Relaxed point defects in Cd2LiAlTe4 (I-4)

Each is one defect in a periodic cell, named by the atoms that it adds and removes. Nearby atoms may have rearranged, and its site needn't be the most stable one. Unless it was free, the lattice is the bulk crystal's, which may come from another functional.

One interstitial H atom (Al4Cd8HLi4Te16), relaxed in r2SCAN with the lattice free:
33
Lattice="6.3824 6.3808 -0.0072 6.4616 -6.4599 0.043 0.0831 -19.211 -12.7006" pbc="T T T"
Li 3.312 -22.43 -12.678
Cd 6.48 -19.273 -12.673
Te 4.39 -14.071 -11.433
Te 8.251 -17.737 -11.076
Te 4.778 -20.824 -11.018
Te 1.845 -17.727 -10.996
H 5.609 -15.249 -10.458
Al 3.202 -12.772 -9.519
Cd 6.449 -9.644 -9.523
Al 9.693 -12.924 -9.439
Cd 6.626 -16.258 -9.307
Te 4.811 -11.391 -7.958
Te 8.122 -7.928 -7.961
Te 8.188 -14.356 -7.834
Te 11.194 -11.504 -7.819
Li 6.485 -12.844 -6.321
Cd 9.651 -9.673 -6.307
Cd 3.295 -9.643 -6.295
Li 6.459 -6.493 -6.308
Te 7.933 -11.212 -4.652
Te 11.395 -8.111 -4.719
Te 7.907 -4.803 -4.71
Te 5.016 -8.116 -4.648
Cd 3.241 -6.42 -3.151
Al 6.409 -3.208 -3.223
Al 6.469 -9.668 -3.092
Cd 9.655 -6.462 -3.139
Te 4.896 -4.651 -1.63
Te 7.939 -1.778 -1.632
Te 1.56 -1.736 -1.585
Te 4.85 1.702 -1.581
Cd 6.503 -6.353 -0.027
Li 9.518 -3.345 -0.036
